Relaxed structures: AlAs/InP on AlAs0.75Sb0.25(001)

Each layer is strained to the substrate's lattice, and an alloy is one quasirandom cell.

Bulk InP, strained in its (001) plane (InP), relaxed in r2SCAN+rVV10:
{"group": "I-4m2", "cell": {"a": 4.094, "c": 5.992}, "sites": [["In", "2d", 0, 0.5, 0.75], ["P", "2b", 0, 0, 0.5]]}

A superlattice of the two layers (6 Al, 6 As, 6 In and 6 P atoms), relaxed in r2SCAN:
24
Lattice="4.0941 0 0 0 4.0941 0 0 0 34.6008" pbc="T T T"
Al 0 0 0.693
As 2.047 0 2.075
Al 2.047 2.047 3.458
As 0 2.047 4.845
Al 0 0 6.23
As 2.047 0 7.615
Al 2.047 2.047 9
As 0 2.047 10.384
Al 0 0 11.769
As 2.047 0 13.154
Al 2.047 2.047 14.54
As 0 2.047 15.902
In 0 0 17.518
P 2.047 0 19.016
In 2.047 2.047 20.517
P 0 2.047 22.016
In 0 0 23.516
P 2.047 0 25.015
In 2.047 2.047 26.514
P 0 2.047 28.014
In 0 0 29.514
P 2.047 0 31.014
In 2.047 2.047 32.513
P 0 2.047 34.031
